Relaxed structures from a DFT study of N at the coincidence interface of Ir(111) with Ti(0001)

They can include metastable forms and reference structures, such as a clean host or a free molecule. Learned potentials proposed many of the starting structures, and made any amorphous part.

A slab (Ir96NTi52, net moment 12.8 μB), relaxed in r2SCAN with the first 29 atoms held:
149
Lattice="10.8748 0 0 -5.4374 9.4178 0 0 0 33.02" pbc="T T F"
Ti -0.003 6.283 13.247
Ti 9.043 0.296 13.292
Ti 1.164 1.442 13.292
Ti 4.13 2.063 13.284
Ti 7.022 2.554 13.284
Ti -1.007 3.311 13.296
Ti 2.098 4.223 13.311
Ti 5.151 4.813 13.284
Ti -2.836 5.494 13.311
Ti 3.072 6.899 13.296
Ti 6.096 7.692 13.292
Ti -2.074 8.638 13.296
Ti 0.731 9.131 13.311
Ir 4.12 0.722 15.404
Ir 6.867 0.849 15.409
Ir 2.732 3.05 15.409
Ir 5.435 3.143 15.382
Ir 0.083 3.153 15.443
Ir 8.189 3.216 15.404
Ir -1.328 5.503 15.405
Ir 1.335 5.525 15.405
Ir 3.995 5.492 15.404
Ir 6.705 5.531 15.409
Ir -2.756 7.773 15.443
Ir -0.016 7.82 15.405
Ir 2.665 7.922 15.443
Ir 1.378 0.697 15.53
Ir 9.582 0.853 15.53
Ir 5.344 7.88 15.53
N -0.003 6.283 6.152
Ti -1.355 4.981 6.378
Ti 1.801 5.764 6.379
Ti -0.456 8.105 6.379
Ti -0.003 0.005 6.503
Ti 2.9 0.767 6.517
Ti 5.83 1.475 6.544
Ti 8.76 2.138 6.517
Ti 3.791 3.636 6.545
Ti 6.682 4.321 6.546
Ti 4.642 6.527 6.517
Ti 0.811 2.84 6.623
Ti -3.392 7.3 6.623
Ti 2.572 8.71 6.625
Ti -0.003 6.283 8.512
Ti 9.266 0.532 8.712
Ti 1.256 1.132 8.711
Ti 4.143 1.953 8.692
Ti 7.111 2.619 8.692
Ti -0.91 3.429 8.684
Ti 2.08 4.14 8.678
Ti 5.049 4.858 8.692
Ti -2.9 5.551 8.678
Ti 2.923 6.923 8.684
Ti 5.78 7.768 8.711
Ti -2.022 8.496 8.684
Ti 0.809 9.159 8.678
Ti 2.888 0.751 11.049
Ti 5.802 1.422 11.049
Ti 8.78 2.135 11.049
Ti 0.834 2.951 11
Ti 3.76 3.686 11.048
Ti 6.742 4.323 11.049
Ti -1.211 5.082 10.969
Ti 1.64 5.837 10.969
Ti 4.634 6.545 11.049
Ti -3.307 7.224 11.001
Ti -0.44 7.929 10.969
Ti 2.463 8.674 11
Ti 10.871 0.004 11.091
Ir 5.451 0.017 17.704
Ir 8.162 0.047 17.727
Ir 1.389 2.331 17.727
Ir 4.093 2.348 17.708
Ir -1.35 2.399 17.729
Ir 6.795 2.379 17.707
Ir 0.018 4.713 17.701
Ir 2.72 4.694 17.705
Ir 5.417 4.704 17.707
Ir 8.135 4.721 17.704
Ir -1.373 7.05 17.701
Ir 1.347 7.086 17.701
Ir 4.036 7.059 17.729
Ir 6.754 7.054 17.727
Ir -2.692 9.392 17.729
Ir -0.002 0.004 17.759
Ir 0.003 1.578 19.936
Ir 2.73 1.56 19.926
Ir 5.445 1.572 19.921
Ir 8.161 1.592 19.927
Ir -1.359 3.944 19.923
Ir 1.359 3.922 19.923
Ir 4.071 3.921 19.92
Ir 6.792 3.937 19.921
Ir -2.726 6.287 19.924
Ir -0.001 6.283 19.921
Ir 2.703 6.276 19.923
Ir 5.418 6.28 19.927
Ir -4.077 8.632 19.936
Ir -1.348 8.629 19.923
Ir 1.365 8.641 19.924
Ir 4.072 8.639 19.936
Ir 4.08 0.789 22.147
Ir 6.796 0.789 22.148
Ir 2.717 3.143 22.148
Ir 5.436 3.143 22.142
Ir 8.153 3.146 22.147
Ir 4.076 5.495 22.148
Ir 6.795 5.498 22.148
Ir 1.361 0.788 22.151
Ir 9.513 0.791 22.152
Ir -0.001 3.147 22.151
Ir -1.36 5.498 22.151
Ir 1.357 5.498 22.151
Ir 5.435 7.85 22.152
Ir -2.717 7.85 22.152
Ir -0.001 7.852 22.151
Ir 2.714 7.85 22.152
Ir -0.001 0.005 24.358
Ir 2.72 0.003 24.358
Ir 5.438 0.004 24.359
Ir 8.154 0.005 24.359
Ir -1.361 2.361 24.358
Ir 1.359 2.358 24.359
Ir 4.078 2.358 24.357
Ir 6.795 2.361 24.357
Ir -2.721 4.715 24.359
Ir -0.002 4.714 24.361
Ir 2.717 4.711 24.359
Ir 5.434 4.712 24.357
Ir -4.08 7.067 24.359
Ir -1.359 7.067 24.361
Ir 1.358 7.067 24.361
Ir 4.075 7.066 24.358
Ir 0 1.574 26.53
Ir 2.718 1.573 26.529
Ir 5.439 1.574 26.529
Ir 8.157 1.574 26.529
Ir -1.362 3.929 26.531
Ir 1.357 3.927 26.531
Ir 4.077 3.926 26.529
Ir 6.795 3.93 26.529
Ir -2.72 6.285 26.532
Ir -0.001 6.283 26.532
Ir 2.719 6.28 26.531
Ir 5.436 6.283 26.529
Ir -4.079 8.637 26.529
Ir -1.358 8.639 26.531
Ir 1.361 8.636 26.532
Ir 4.078 8.637 26.53

A slab (Ir96NTi52, net moment 12.2 μB), relaxed in r2SCAN with the first 29 atoms held:
149
Lattice="10.8748 0 0 -5.4374 9.4178 0 0 0 33.02" pbc="T T F"
Ti -0.003 6.283 13.247
Ti 9.043 0.296 13.292
Ti 1.164 1.442 13.292
Ti 4.13 2.063 13.284
Ti 7.022 2.554 13.284
Ti -1.007 3.311 13.296
Ti 2.098 4.223 13.311
Ti 5.151 4.813 13.284
Ti -2.836 5.494 13.311
Ti 3.072 6.899 13.296
Ti 6.096 7.692 13.292
Ti -2.074 8.638 13.296
Ti 0.731 9.131 13.311
Ir 4.12 0.722 15.404
Ir 6.867 0.849 15.409
Ir 2.732 3.05 15.409
Ir 5.435 3.143 15.382
Ir 0.083 3.153 15.443
Ir 8.189 3.216 15.404
Ir -1.328 5.503 15.405
Ir 1.335 5.525 15.405
Ir 3.995 5.492 15.404
Ir 6.705 5.531 15.409
Ir -2.756 7.773 15.443
Ir -0.016 7.82 15.405
Ir 2.665 7.922 15.443
Ir 1.378 0.697 15.53
Ir 9.582 0.853 15.53
Ir 5.344 7.88 15.53
N -1.676 6.773 5.461
Ti -1.272 5.147 6.354
Ti -3.284 7.24 6.354
Ti -0.47 7.934 6.357
Ti 0.013 0.025 6.523
Ti 5.827 1.45 6.538
Ti 8.756 2.164 6.543
Ti 0.824 2.919 6.507
Ti 3.771 3.644 6.543
Ti 4.637 6.532 6.538
Ti 2.52 8.677 6.513
Ti 2.889 0.803 6.618
Ti 6.662 4.302 6.615
Ti 1.727 5.795 6.586
Ti -0.869 3.429 8.637
Ti -0.022 6.29 8.645
Ti 0.827 9.143 8.637
Ti 9.207 0.454 8.68
Ti 1.164 1.248 8.717
Ti 4.21 1.972 8.718
Ti 7.115 2.602 8.722
Ti 2.071 4.055 8.687
Ti 4.984 4.865 8.718
Ti -2.918 5.594 8.652
Ti 2.968 7.026 8.696
Ti 5.912 7.76 8.66
Ti -2.081 8.453 8.654
Ti 2.87 0.756 11.033
Ti 8.813 2.13 11.04
Ti 0.821 2.986 11.021
Ti 6.737 4.329 11.044
Ti -1.247 5.044 10.974
Ti 1.699 5.83 10.993
Ti 4.654 6.569 11.046
Ti -3.291 7.214 10.988
Ti -0.455 7.981 10.975
Ti 2.428 8.682 11.013
Ti 5.812 1.407 11.056
Ti 3.753 3.681 11.059
Ti 5.427 9.404 11.079
Ir 5.451 0.017 17.704
Ir 8.162 0.047 17.727
Ir 1.389 2.331 17.727
Ir 4.093 2.348 17.708
Ir -1.35 2.399 17.729
Ir 6.795 2.379 17.708
Ir 0.018 4.713 17.701
Ir 2.72 4.694 17.704
Ir 5.417 4.704 17.708
Ir 8.135 4.721 17.704
Ir -1.373 7.05 17.701
Ir 1.348 7.086 17.701
Ir 4.036 7.058 17.729
Ir 6.754 7.054 17.727
Ir -2.692 9.392 17.729
Ir -0.002 0.004 17.76
Ir 0.003 1.578 19.936
Ir 2.73 1.56 19.927
Ir 5.445 1.572 19.921
Ir 8.161 1.591 19.927
Ir -1.359 3.943 19.923
Ir 1.359 3.922 19.923
Ir 4.071 3.921 19.921
Ir 6.793 3.937 19.921
Ir -2.725 6.286 19.924
Ir -0.001 6.283 19.921
Ir 2.703 6.276 19.923
Ir 5.418 6.28 19.927
Ir -4.077 8.631 19.935
Ir -1.347 8.628 19.923
Ir 1.365 8.64 19.924
Ir 4.072 8.639 19.936
Ir 4.08 0.789 22.147
Ir 6.796 0.789 22.147
Ir 2.717 3.143 22.148
Ir 5.436 3.143 22.142
Ir 8.153 3.146 22.147
Ir 4.076 5.495 22.148
Ir 6.795 5.498 22.148
Ir 1.361 0.788 22.151
Ir 9.513 0.791 22.152
Ir -0.001 3.147 22.151
Ir -1.36 5.498 22.151
Ir 1.357 5.498 22.151
Ir -2.717 7.85 22.152
Ir 2.714 7.85 22.151
Ir 5.435 7.85 22.152
Ir -0.001 7.851 22.151
Ir -0.001 0.004 24.358
Ir 2.72 0.003 24.358
Ir 5.438 0.004 24.359
Ir 8.155 0.005 24.359
Ir -1.361 2.361 24.358
Ir 1.359 2.358 24.359
Ir 4.078 2.357 24.357
Ir 6.795 2.36 24.357
Ir -2.721 4.715 24.359
Ir -0.002 4.714 24.361
Ir 2.717 4.711 24.359
Ir 5.434 4.712 24.357
Ir -4.08 7.067 24.359
Ir -1.359 7.067 24.361
Ir 1.358 7.066 24.361
Ir 4.075 7.066 24.358
Ir 0 1.573 26.53
Ir 2.718 1.573 26.529
Ir 5.439 1.574 26.529
Ir 8.157 1.573 26.529
Ir -1.362 3.929 26.531
Ir 1.357 3.926 26.531
Ir 4.077 3.926 26.529
Ir 6.795 3.929 26.529
Ir -2.719 6.285 26.532
Ir -0.001 6.283 26.532
Ir 2.719 6.28 26.531
Ir 5.436 6.283 26.529
Ir -4.078 8.637 26.529
Ir -1.358 8.639 26.531
Ir 1.362 8.636 26.532
Ir 4.078 8.636 26.53

A slab (Ir96NTi52, net moment 14.1 μB), relaxed in r2SCAN with the first 29 atoms held:
149
Lattice="10.8748 0 0 -5.4374 9.4178 0 0 0 33.02" pbc="T T F"
Ti -0.003 6.283 13.247
Ti 9.043 0.296 13.292
Ti 1.164 1.442 13.292
Ti 4.13 2.063 13.284
Ti 7.022 2.554 13.284
Ti -1.007 3.311 13.296
Ti 2.098 4.223 13.311
Ti 5.151 4.813 13.284
Ti -2.836 5.494 13.311
Ti 3.072 6.899 13.296
Ti 6.096 7.692 13.292
Ti -2.074 8.638 13.296
Ti 0.731 9.131 13.311
Ir 4.12 0.722 15.404
Ir 6.867 0.849 15.409
Ir 2.732 3.05 15.409
Ir 5.435 3.143 15.382
Ir 0.083 3.153 15.443
Ir 8.189 3.216 15.404
Ir -1.328 5.503 15.405
Ir 1.335 5.525 15.405
Ir 3.995 5.492 15.404
Ir 6.705 5.531 15.409
Ir -2.756 7.773 15.443
Ir -0.016 7.82 15.405
Ir 2.665 7.922 15.443
Ir 1.378 0.697 15.53
Ir 9.582 0.853 15.53
Ir 5.344 7.88 15.53
Ti 10.87 0.001 6.509
Ti 2.9 0.744 6.527
Ti 5.835 1.451 6.529
Ti 8.773 2.147 6.528
Ti 0.823 2.898 6.495
Ti 3.766 3.637 6.529
Ti 6.695 4.335 6.529
Ti -1.26 5.065 6.497
Ti 1.673 5.802 6.497
Ti 4.622 6.53 6.528
Ti -3.348 7.253 6.495
Ti -0.431 7.974 6.498
Ti 2.509 8.688 6.495
Ti -0.005 6.28 8.646
Ti 9.203 0.443 8.678
Ti 1.21 1.224 8.678
Ti 4.164 1.936 8.683
Ti 7.109 2.646 8.684
Ti -0.856 3.384 8.657
Ti 2.061 4.1 8.654
Ti 5.023 4.839 8.684
Ti -2.926 5.581 8.654
Ti 2.928 6.992 8.658
Ti 5.883 7.755 8.678
Ti -2.09 8.465 8.658
Ti 0.85 9.16 8.655
Ti 2.873 0.748 11.038
Ti 5.811 1.421 11.046
Ti 8.789 2.122 11.036
Ti 0.836 2.975 11.012
Ti 3.754 3.678 11.047
Ti 6.737 4.331 11.046
Ti -1.244 5.04 10.995
Ti 1.692 5.83 10.996
Ti 4.639 6.56 11.038
Ti -3.288 7.21 11.013
Ti -0.458 7.978 10.996
Ti 2.441 8.663 11.011
Ti -0.003 0.004 11.074
Ir 5.451 0.017 17.704
Ir 8.162 0.047 17.727
Ir 1.388 2.329 17.729
Ir 4.093 2.348 17.708
Ir -1.351 2.4 17.729
Ir 6.795 2.38 17.706
Ir 0.018 4.713 17.701
Ir 2.719 4.693 17.704
Ir 5.416 4.703 17.706
Ir 8.134 4.72 17.702
Ir -1.373 7.051 17.701
Ir 1.347 7.086 17.698
Ir 4.035 7.058 17.729
Ir 6.753 7.053 17.727
Ir -2.695 9.393 17.731
Ir 0 0.005 17.762
Ir 0.001 1.579 19.938
Ir 2.731 1.56 19.928
Ir 5.446 1.572 19.919
Ir 8.159 1.592 19.926
Ir -1.36 3.945 19.922
Ir 1.357 3.925 19.923
Ir 4.072 3.922 19.919
Ir 6.792 3.937 19.92
Ir -2.725 6.285 19.923
Ir -0.001 6.283 19.919
Ir 2.703 6.277 19.921
Ir 5.417 6.279 19.926
Ir -4.078 8.629 19.938
Ir -1.345 8.627 19.922
Ir 1.364 8.64 19.922
Ir 4.069 8.638 19.935
Ir 4.079 0.792 22.146
Ir 6.795 0.789 22.146
Ir 2.719 3.142 22.148
Ir 5.435 3.142 22.142
Ir 8.154 3.145 22.148
Ir 1.357 5.492 22.146
Ir 4.075 5.495 22.145
Ir 6.795 5.499 22.148
Ir -0.008 7.855 22.147
Ir 2.719 7.853 22.147
Ir 1.36 0.789 22.162
Ir 9.512 0.794 22.151
Ir -0.004 3.146 22.151
Ir -1.361 5.498 22.15
Ir -2.72 7.849 22.151
Ir 5.437 7.848 22.152
Ir 2.721 0.001 24.345
Ir 10.87 0.003 24.346
Ir 1.357 2.36 24.346
Ir 6.795 2.357 24.35
Ir 1.357 7.067 24.312
Ir -1.365 2.363 24.358
Ir 4.081 2.36 24.355
Ir -2.72 4.715 24.353
Ir 0.006 4.726 24.371
Ir 2.708 4.724 24.368
Ir 5.432 4.713 24.35
Ir -1.345 7.069 24.371
Ir 4.06 7.066 24.367
Ir 6.795 7.063 24.359
Ir 0.006 9.409 24.368
Ir 2.711 9.409 24.368
Ir -0.002 1.573 26.524
Ir 2.717 1.574 26.523
Ir 5.439 1.579 26.53
Ir 8.154 1.578 26.53
Ir -1.367 3.928 26.532
Ir 1.356 3.867 26.524
Ir 4.083 3.925 26.529
Ir 6.795 3.929 26.526
Ir -2.723 6.283 26.533
Ir 5.44 6.277 26.53
Ir -4.08 8.637 26.523
Ir -1.412 8.671 26.523
Ir 4.129 8.664 26.522
Ir 2.774 6.247 26.608
Ir -0.056 6.251 26.607
Ir 1.359 8.701 26.608
N 1.359 7.066 27.655
